Relaxed structures from a DFT study of S on Ir's site at the 1/2⟨110⟩ 60° dislocation in Ir (Fm-3m)

They can include metastable forms and reference structures, such as a clean host or a free molecule. Learned potentials proposed many of the starting structures, and made any amorphous part.

The defect in the dipole's cell (Ir629S), relaxed in PBEsol with the first 420 atoms held:
630
Lattice="41.2196 0 -0.6772 1.2199 26.5685 0.7014 0 0 8.1259" pbc="T T T"
Ir 34.02 0.874 -0.262
Ir 29.19 1.041 -0.292
Ir 24.336 1.26 -0.314
Ir 38.848 0.854 -0.192
Ir 35.643 3.057 -0.193
Ir 30.854 3.17 -0.224
Ir 26.027 3.374 -0.24
Ir 32.51 5.323 -0.163
Ir 27.737 5.492 -0.171
Ir 22.82 5.698 -0.175
Ir 40.429 3.069 -0.131
Ir 37.247 5.254 -0.142
Ir 24.94 7.872 -0.109
Ir 20.484 8.04 -0.073
Ir 26.536 10.019 -0.053
Ir 16.011 7.983 0.024
Ir 21.998 10.23 -0.01
Ir 23.564 12.403 0.025
Ir 17.475 10.246 0.074
Ir 19.005 12.484 0.07
Ir 15.953 14.682 0.139
Ir 20.551 14.695 0.09
Ir 22.118 16.889 0.12
Ir 12.946 10.178 0.213
Ir 14.444 12.432 0.158
Ir 11.351 14.57 0.23
Ir 23.715 19.074 0.159
Ir 25.382 21.24 0.206
Ir 11.497 7.925 0.259
Ir 9.859 12.287 0.304
Ir 27.056 23.379 0.269
Ir 28.732 25.497 0.338
Ir 23.893 25.694 0.313
Ir 8.376 9.992 0.387
Ir 5.27 12.09 0.448
Ir 6.76 14.384 0.36
Ir 2.274 7.549 0.544
Ir 6.922 7.704 0.468
Ir 3.773 9.811 0.503
Ir 2.463 0.949 0.604
Ir 3.997 3.19 0.607
Ir 0.762 5.301 0.563
Ir 5.506 5.436 0.586
Ir 7.292 1.122 0.678
Ir 8.803 3.365 0.669
Ir 10.305 5.602 0.677
Ir 12.145 1.304 0.775
Ir 17.028 1.386 0.948
Ir 13.699 3.519 0.879
Ir 21.9 1.357 1.022
Ir 18.641 3.585 1.041
Ir 36.431 0.846 1.119
Ir 31.609 0.943 1.074
Ir 26.766 1.15 1.052
Ir 33.252 3.097 1.143
Ir 28.447 3.265 1.122
Ir 23.597 3.489 1.104
Ir 15.245 5.711 1.092
Ir 38.034 3.048 1.187
Ir 39.614 5.263 1.228
Ir 30.131 5.398 1.186
Ir 25.317 5.599 1.183
Ir 20.22 5.746 1.175
Ir 27.206 7.746 1.238
Ir 18.258 8.008 1.315
Ir 22.705 7.995 1.259
Ir 24.265 10.141 1.319
Ir 2.131 25.277 1.271
Ir 19.733 10.259 1.379
Ir 21.284 12.469 1.398
Ir 22.851 14.649 1.43
Ir 5.482 23.209 1.39
Ir 6.988 25.452 1.382
Ir 13.752 7.978 1.495
Ir 15.216 10.219 1.49
Ir 16.726 12.467 1.462
Ir 13.652 14.636 1.533
Ir 18.251 14.704 1.465
Ir 24.428 16.827 1.468
Ir 15.171 16.891 1.512
Ir 19.802 16.921 1.481
Ir 12.038 19.034 1.535
Ir 16.707 19.131 1.51
Ir 21.382 19.122 1.511
Ir 8.789 21.141 1.481
Ir 13.537 21.285 1.504
Ir 18.272 21.353 1.531
Ir 10.291 23.387 1.456
Ir 15.081 23.522 1.514
Ir 11.82 25.629 1.454
Ir 12.154 12.372 1.579
Ir 9.054 14.484 1.645
Ir 10.546 16.768 1.584
Ir 7.398 18.868 1.626
Ir 23.007 21.306 1.554
Ir 24.653 23.467 1.613
Ir 19.867 23.557 1.579
Ir 16.652 25.742 1.564
Ir 21.483 25.749 1.647
Ir 9.222 7.81 1.74
Ir 10.664 10.097 1.656
Ir 7.565 12.187 1.735
Ir 5.95 16.577 1.71
Ir 26.309 25.604 1.682
Ir 6.079 9.893 1.807
Ir 0.049 0.886 1.904
Ir 1.602 3.119 1.934
Ir 3.131 5.362 1.928
Ir 4.603 7.618 1.871
Ir 4.875 1.031 1.997
Ir 6.399 3.274 1.99
Ir 7.892 5.521 1.958
Ir 9.719 1.218 2.072
Ir 11.224 3.461 2.081
Ir 14.583 1.353 2.225
Ir 19.468 1.397 2.347
Ir 16.165 3.555 2.34
Ir 12.782 5.647 2.277
Ir 34.02 0.874 2.447
Ir 29.19 1.041 2.416
Ir 24.336 1.26 2.395
Ir 21.138 3.581 2.435
Ir 38.848 0.854 2.517
Ir 35.643 3.057 2.515
Ir 30.854 3.17 2.485
Ir 26.027 3.374 2.469
Ir 32.51 5.323 2.546
Ir 27.737 5.492 2.538
Ir 17.706 5.741 2.507
Ir 22.82 5.698 2.534
Ir 40.429 3.069 2.577
Ir 37.247 5.254 2.567
Ir 24.94 7.872 2.6
Ir 20.484 8.04 2.636
Ir 16.011 7.983 2.732
Ir 26.536 10.019 2.656
Ir 21.998 10.23 2.698
Ir 23.564 12.403 2.733
Ir 3.046 23.114 2.665
Ir 4.559 25.355 2.693
Ir 17.475 10.246 2.783
Ir 19.005 12.484 2.778
Ir 15.953 14.682 2.848
Ir 20.551 14.695 2.799
Ir 17.486 16.921 2.847
Ir 22.118 16.889 2.828
Ir 6.395 21.055 2.807
Ir 11.166 21.22 2.848
Ir 7.888 23.301 2.78
Ir 12.688 23.464 2.837
Ir 9.407 25.544 2.772
Ir 12.946 10.178 2.922
Ir 14.444 12.432 2.867
Ir 11.351 14.57 2.938
Ir 12.857 16.839 2.896
Ir 9.711 18.96 2.923
Ir 14.371 19.093 2.871
Ir 19.045 19.142 2.863
Ir 23.715 19.074 2.867
Ir 25.382 21.24 2.915
Ir 15.905 21.333 2.87
Ir 20.639 21.343 2.898
Ir 17.475 23.554 2.904
Ir 14.233 25.7 2.857
Ir 11.497 7.925 2.968
Ir 9.859 12.287 3.013
Ir 8.244 16.68 2.993
Ir 27.056 23.379 2.977
Ir 22.258 23.529 2.953
Ir 28.732 25.497 3.046
Ir 23.893 25.694 3.022
Ir 19.07 25.762 2.969
Ir 8.376 9.992 3.096
Ir 6.76 14.384 3.069
Ir 5.106 18.754 3.079
Ir 6.922 7.704 3.177
Ir 3.773 9.811 3.212
Ir 5.27 12.09 3.156
Ir 2.463 0.949 3.312
Ir 3.997 3.19 3.316
Ir 0.762 5.301 3.272
Ir 5.506 5.436 3.295
Ir 2.274 7.549 3.253
Ir 7.292 1.122 3.386
Ir 8.803 3.365 3.377
Ir 10.305 5.602 3.386
Ir 12.145 1.304 3.484
Ir 13.699 3.519 3.587
Ir 17.028 1.386 3.657
Ir 21.9 1.357 3.731
Ir 18.641 3.585 3.749
Ir 36.431 0.846 3.828
Ir 31.609 0.943 3.783
Ir 26.766 1.15 3.761
Ir 28.447 3.265 3.831
Ir 23.597 3.489 3.813
Ir 15.245 5.711 3.801
Ir 38.034 3.048 3.895
Ir 33.252 3.097 3.852
Ir 39.614 5.263 3.937
Ir 30.131 5.398 3.894
Ir 25.317 5.599 3.892
Ir 20.22 5.746 3.883
Ir 27.206 7.746 3.947
Ir 18.258 8.008 4.023
Ir 22.705 7.995 3.968
Ir 24.265 10.141 4.028
Ir 2.131 25.277 3.98
Ir 19.733 10.259 4.088
Ir 21.284 12.469 4.106
Ir 22.851 14.649 4.139
Ir 5.482 23.209 4.098
Ir 6.988 25.452 4.091
Ir 13.752 7.978 4.203
Ir 15.216 10.219 4.199
Ir 16.726 12.467 4.17
Ir 13.652 14.636 4.241
Ir 18.251 14.704 4.174
Ir 24.428 16.827 4.177
Ir 15.171 16.891 4.221
Ir 19.802 16.921 4.19
Ir 12.038 19.034 4.244
Ir 16.707 19.132 4.218
Ir 21.382 19.122 4.219
Ir 8.789 21.141 4.19
Ir 13.537 21.285 4.213
Ir 18.272 21.353 4.239
Ir 10.291 23.387 4.164
Ir 15.081 23.522 4.222
Ir 11.82 25.629 4.163
Ir 12.154 12.372 4.288
Ir 10.546 16.768 4.292
Ir 7.398 18.868 4.335
Ir 23.007 21.306 4.263
Ir 24.653 23.467 4.322
Ir 19.867 23.557 4.287
Ir 16.652 25.742 4.273
Ir 9.222 7.81 4.449
Ir 10.664 10.097 4.365
Ir 7.565 12.187 4.444
Ir 9.054 14.484 4.353
Ir 5.95 16.577 4.419
Ir 26.309 25.604 4.39
Ir 21.483 25.749 4.355
Ir 6.079 9.893 4.516
Ir 0.049 0.886 4.613
Ir 1.602 3.119 4.642
Ir 3.131 5.362 4.637
Ir 4.603 7.618 4.579
Ir 4.875 1.031 4.705
Ir 6.399 3.274 4.699
Ir 7.892 5.521 4.667
Ir 9.719 1.218 4.78
Ir 11.224 3.461 4.79
Ir 14.583 1.353 4.933
Ir 16.165 3.555 5.048
Ir 12.782 5.647 4.985
Ir 29.19 1.041 5.125
Ir 24.336 1.26 5.103
Ir 19.468 1.397 5.056
Ir 21.138 3.581 5.144
Ir 34.02 0.874 5.156
Ir 38.848 0.854 5.226
Ir 35.643 3.057 5.224
Ir 30.854 3.17 5.194
Ir 26.027 3.374 5.178
Ir 27.737 5.492 5.246
Ir 17.706 5.741 5.216
Ir 22.82 5.698 5.243
Ir 40.429 3.069 5.286
Ir 32.51 5.323 5.254
Ir 37.247 5.254 5.275
Ir 24.94 7.872 5.308
Ir 20.484 8.04 5.344
Ir 16.011 7.983 5.441
Ir 26.536 10.019 5.365
Ir 21.998 10.23 5.407
Ir 23.564 12.403 5.442
Ir 3.046 23.114 5.374
Ir 4.559 25.355 5.402
Ir 17.475 10.246 5.492
Ir 19.005 12.484 5.487
Ir 20.551 14.695 5.508
Ir 22.118 16.889 5.537
Ir 6.395 21.055 5.516
Ir 7.888 23.301 5.489
Ir 12.688 23.464 5.546
Ir 9.407 25.544 5.481
Ir 12.946 10.178 5.63
Ir 14.444 12.432 5.576
Ir 11.351 14.57 5.647
Ir 15.953 14.682 5.556
Ir 12.857 16.839 5.605
Ir 17.486 16.921 5.556
Ir 9.711 18.96 5.631
Ir 14.371 19.093 5.58
Ir 19.045 19.142 5.572
Ir 23.715 19.074 5.576
Ir 11.166 21.22 5.557
Ir 25.382 21.24 5.623
Ir 15.905 21.333 5.579
Ir 20.639 21.343 5.607
Ir 17.475 23.554 5.613
Ir 14.233 25.7 5.565
Ir 11.497 7.925 5.676
Ir 9.859 12.287 5.722
Ir 8.244 16.68 5.702
Ir 27.056 23.379 5.686
Ir 22.258 23.529 5.662
Ir 23.893 25.694 5.73
Ir 19.07 25.762 5.678
Ir 8.376 9.992 5.804
Ir 6.76 14.384 5.778
Ir 5.106 18.754 5.788
Ir 28.732 25.497 5.755
Ir 6.922 7.704 5.885
Ir 3.773 9.811 5.921
Ir 5.27 12.09 5.865
Ir 2.463 0.949 6.021
Ir 3.997 3.19 6.024
Ir 0.762 5.301 5.981
Ir 5.506 5.436 6.003
Ir 2.274 7.549 5.961
Ir 7.292 1.122 6.095
Ir 8.803 3.365 6.086
Ir 10.305 5.602 6.094
Ir 12.145 1.304 6.192
Ir 13.699 3.519 6.296
Ir 17.028 1.386 6.366
Ir 21.9 1.357 6.439
Ir 36.431 0.846 6.537
Ir 31.609 0.943 6.492
Ir 26.766 1.15 6.47
Ir 28.447 3.265 6.539
Ir 23.597 3.489 6.521
Ir 18.641 3.585 6.458
Ir 15.245 5.711 6.509
Ir 38.034 3.048 6.604
Ir 33.252 3.097 6.561
Ir 39.614 5.263 6.645
Ir 30.131 5.398 6.603
Ir 25.317 5.599 6.6
Ir 20.22 5.746 6.592
Ir 27.206 7.746 6.655
Ir 18.258 8.008 6.732
Ir 22.705 7.995 6.677
Ir 24.265 10.141 6.737
Ir 2.131 25.277 6.689
Ir 19.733 10.259 6.796
Ir 21.284 12.469 6.815
Ir 22.851 14.649 6.848
Ir 5.482 23.209 6.807
Ir 6.988 25.452 6.799
Ir 13.752 7.978 6.912
Ir 15.216 10.219 6.908
Ir 16.726 12.467 6.879
Ir 18.251 14.704 6.882
Ir 24.428 16.827 6.886
Ir 15.171 16.891 6.929
Ir 19.802 16.921 6.899
Ir 16.707 19.132 6.927
Ir 21.382 19.122 6.928
Ir 8.789 21.141 6.899
Ir 13.537 21.285 6.922
Ir 18.272 21.353 6.948
Ir 10.291 23.387 6.873
Ir 15.081 23.522 6.931
Ir 11.82 25.629 6.871
Ir 12.154 12.372 6.997
Ir 13.652 14.636 6.95
Ir 10.546 16.768 7.001
Ir 7.398 18.868 7.043
Ir 12.038 19.034 6.952
Ir 23.007 21.306 6.971
Ir 24.653 23.467 7.03
Ir 19.867 23.557 6.996
Ir 16.652 25.742 6.982
Ir 10.664 10.097 7.074
Ir 9.054 14.484 7.062
Ir 5.95 16.577 7.128
Ir 26.309 25.604 7.099
Ir 21.483 25.749 7.064
Ir 9.222 7.81 7.158
Ir 6.079 9.893 7.224
Ir 7.565 12.187 7.153
Ir 0.049 0.886 7.322
Ir 3.131 5.362 7.346
Ir 4.603 7.618 7.288
Ir 4.875 1.031 7.414
Ir 1.602 3.119 7.351
Ir 6.399 3.274 7.407
Ir 7.892 5.521 7.376
Ir 9.719 1.218 7.489
Ir 11.224 3.461 7.498
Ir 14.583 1.353 7.642
Ir 12.782 5.647 7.694
Ir 19.468 1.397 7.765
Ir 16.165 3.555 7.757
Ir 21.138 3.581 7.852
Ir 17.706 5.741 7.925
Ir 3.046 23.114 8.083
Ir 4.559 25.355 8.11
Ir 6.395 21.055 8.225
Ir 7.888 23.301 8.198
Ir 9.407 25.544 8.19
Ir 12.857 16.839 8.313
Ir 17.486 16.921 8.265
Ir 9.711 18.96 8.34
Ir 14.371 19.093 8.289
Ir 19.045 19.142 8.28
Ir 11.166 21.22 8.266
Ir 15.905 21.333 8.287
Ir 20.639 21.343 8.316
Ir 12.688 23.464 8.254
Ir 17.475 23.554 8.321
Ir 14.233 25.7 8.274
Ir 8.244 16.68 8.411
Ir 22.258 23.529 8.371
Ir 19.07 25.762 8.387
Ir 5.106 18.754 8.497
Ir 34.147 7.498 -0.12
Ir 38.823 7.466 -0.118
Ir 29.502 7.642 -0.12
Ir 35.733 9.691 -0.087
Ir 40.367 9.702 -0.114
Ir 31.116 9.812 -0.074
Ir 37.293 11.895 -0.073
Ir 40.332 16.383 -0.078
Ir 41.803 18.63 -0.055
Ir 32.69 11.972 -0.036
Ir 28.118 12.181 -0.007
Ir 34.257 14.146 0.015
Ir 38.813 14.151 -0.045
Ir 29.709 14.351 0.036
Ir 25.146 14.571 0.064
Ir 31.291 16.507 0.083
Ir 26.728 16.74 0.107
Ir 37.301 18.655 0.114
Ir 32.871 18.641 0.152
Ir 28.342 18.903 0.158
Ir 35.246 20.869 0.223
Ir 30.179 21.048 0.214
Ir 40.241 20.887 0.27
Ir 36.836 23.025 0.342
Ir 31.899 23.157 0.289
Ir 3.662 16.478 0.444
Ir 38.467 25.216 0.428
Ir 33.595 25.281 0.367
Ir 2.169 14.212 0.514
Ir 41.782 23.076 0.465
Ir 0.67 11.954 0.551
Ir 34.879 5.274 1.2
Ir 36.484 7.466 1.236
Ir 41.159 7.496 1.232
Ir 31.818 7.556 1.233
Ir 33.42 9.733 1.275
Ir 38.052 9.679 1.251
Ir 28.818 9.905 1.288
Ir 34.992 11.923 1.304
Ir 39.588 11.917 1.26
Ir 30.4 12.073 1.334
Ir 41.1 14.163 1.252
Ir 38.049 16.378 1.332
Ir 3.972 20.985 1.344
Ir 25.841 12.299 1.363
Ir 36.545 14.126 1.352
Ir 31.987 14.237 1.372
Ir 27.43 14.465 1.405
Ir 33.555 16.422 1.439
Ir 29.012 16.631 1.449
Ir 39.552 18.622 1.398
Ir 35.076 18.595 1.501
Ir 30.617 18.784 1.511
Ir 26.037 19 1.514
Ir 32.644 20.938 1.573
Ir 37.777 20.873 1.604
Ir 27.77 21.152 1.566
Ir 29.472 23.273 1.633
Ir 39.322 23.046 1.742
Ir 34.341 23.053 1.662
Ir 36.028 25.221 1.746
Ir 31.16 25.386 1.705
Ir 4.465 14.288 1.793
Ir 40.912 25.244 1.846
Ir 1.461 9.747 1.893
Ir 2.971 12.012 1.859
Ir 1.384 16.412 1.88
Ir 2.838 18.654 1.853
Ir 1.475 20.936 2.421
Ir 34.148 7.498 2.589
Ir 38.822 7.467 2.592
Ir 29.502 7.641 2.589
Ir 35.733 9.688 2.62
Ir 40.368 9.703 2.594
Ir 31.113 9.809 2.635
Ir 37.294 11.889 2.638
Ir 40.329 16.38 2.626
Ir 32.694 11.983 2.673
Ir 28.118 12.182 2.701
Ir 38.823 14.138 2.65
Ir 34.267 14.175 2.708
Ir 29.708 14.348 2.743
Ir 35.818 16.362 2.702
Ir 41.804 18.629 2.652
Ir 25.146 14.571 2.772
Ir 31.281 16.509 2.794
Ir 26.73 16.741 2.82
Ir 37.304 18.568 2.784
Ir 32.851 18.652 2.864
Ir 28.341 18.903 2.869
Ir 35.24 20.89 2.939
Ir 30.18 21.048 2.923
Ir 40.238 20.882 2.983
Ir 31.899 23.158 2.998
Ir 36.841 23.025 3.052
Ir 38.466 25.217 3.137
Ir 33.595 25.281 3.076
Ir 2.17 14.212 3.221
Ir 3.659 16.477 3.156
Ir 41.78 23.074 3.174
Ir 0.67 11.953 3.258
Ir 34.88 5.273 3.908
Ir 36.484 7.465 3.945
Ir 41.159 7.498 3.942
Ir 31.818 7.557 3.942
Ir 33.42 9.735 3.982
Ir 38.052 9.679 3.954
Ir 28.818 9.905 3.998
Ir 34.992 11.924 4.012
Ir 39.592 11.917 3.971
Ir 30.401 12.073 4.041
Ir 36.549 14.115 4.02
Ir 41.1 14.157 3.964
Ir 38.077 16.356 4.037
Ir 25.841 12.3 4.071
Ir 31.984 14.241 4.084
Ir 27.43 14.468 4.115
Ir 33.553 16.409 4.114
Ir 39.54 18.617 4.11
Ir 3.973 20.983 4.054
Ir 29.028 16.63 4.159
Ir 35.086 18.579 4.175
Ir 30.618 18.787 4.226
Ir 26.038 19.001 4.223
Ir 32.652 20.941 4.284
Ir 37.771 20.861 4.295
Ir 27.772 21.152 4.275
Ir 29.472 23.273 4.341
Ir 34.356 23.047 4.372
Ir 31.16 25.385 4.413
Ir 4.465 14.287 4.502
Ir 39.318 23.044 4.451
Ir 36.027 25.222 4.455
Ir 1.461 9.748 4.602
Ir 2.971 12.012 4.567
Ir 1.365 16.41 4.589
Ir 2.837 18.651 4.56
Ir 40.908 25.242 4.555
Ir 1.478 20.936 5.128
Ir 34.147 7.497 5.297
Ir 38.822 7.468 5.299
Ir 29.501 7.64 5.297
Ir 35.734 9.687 5.327
Ir 40.366 9.703 5.303
Ir 31.113 9.808 5.343
Ir 37.298 11.877 5.335
Ir 40.338 16.377 5.335
Ir 32.693 11.981 5.383
Ir 28.117 12.182 5.41
Ir 38.824 14.128 5.356
Ir 34.259 14.152 5.412
Ir 35.819 16.361 5.397
Ir 41.8 18.632 5.364
Ir 29.708 14.349 5.455
Ir 25.146 14.571 5.481
Ir 31.291 16.507 5.505
Ir 26.729 16.74 5.525
Ir 37.293 18.606 5.539
Ir 32.871 18.643 5.566
Ir 28.34 18.902 5.578
Ir 30.179 21.047 5.631
Ir 35.21 20.87 5.651
Ir 40.239 20.883 5.69
Ir 31.899 23.158 5.706
Ir 36.827 23.018 5.757
Ir 38.46 25.214 5.845
Ir 33.595 25.281 5.785
Ir 2.17 14.212 5.931
Ir 3.66 16.476 5.86
Ir 41.782 23.074 5.882
Ir 0.67 11.953 5.969
Ir 34.88 5.274 6.617
Ir 36.483 7.467 6.653
Ir 41.159 7.497 6.65
Ir 31.817 7.555 6.65
Ir 33.421 9.733 6.69
Ir 38.052 9.677 6.673
Ir 28.818 9.905 6.706
Ir 34.993 11.91 6.717
Ir 39.589 11.915 6.682
Ir 30.4 12.073 6.75
Ir 36.553 14.08 6.73
Ir 41.097 14.164 6.673
Ir 25.841 12.3 6.78
Ir 31.983 14.233 6.791
Ir 27.431 14.466 6.823
Ir 38.071 16.384 6.776
Ir 39.545 18.617 6.817
Ir 3.973 20.985 6.762
Ir 33.563 16.407 6.865
Ir 29.014 16.632 6.87
Ir 35.1 18.575 6.938
Ir 30.624 18.786 6.929
Ir 26.036 19.001 6.932
Ir 32.639 20.936 6.992
Ir 37.785 20.886 7
Ir 27.77 21.152 6.983
Ir 29.472 23.274 7.05
Ir 34.34 23.05 7.083
Ir 31.16 25.386 7.122
Ir 4.464 14.288 7.21
Ir 39.327 23.049 7.161
Ir 36.026 25.219 7.164
Ir 1.461 9.748 7.311
Ir 2.971 12.012 7.276
Ir 1.382 16.412 7.301
Ir 2.838 18.653 7.267
Ir 40.912 25.245 7.263
S 35.82 16.075 7.696
Ir 1.481 20.936 7.838
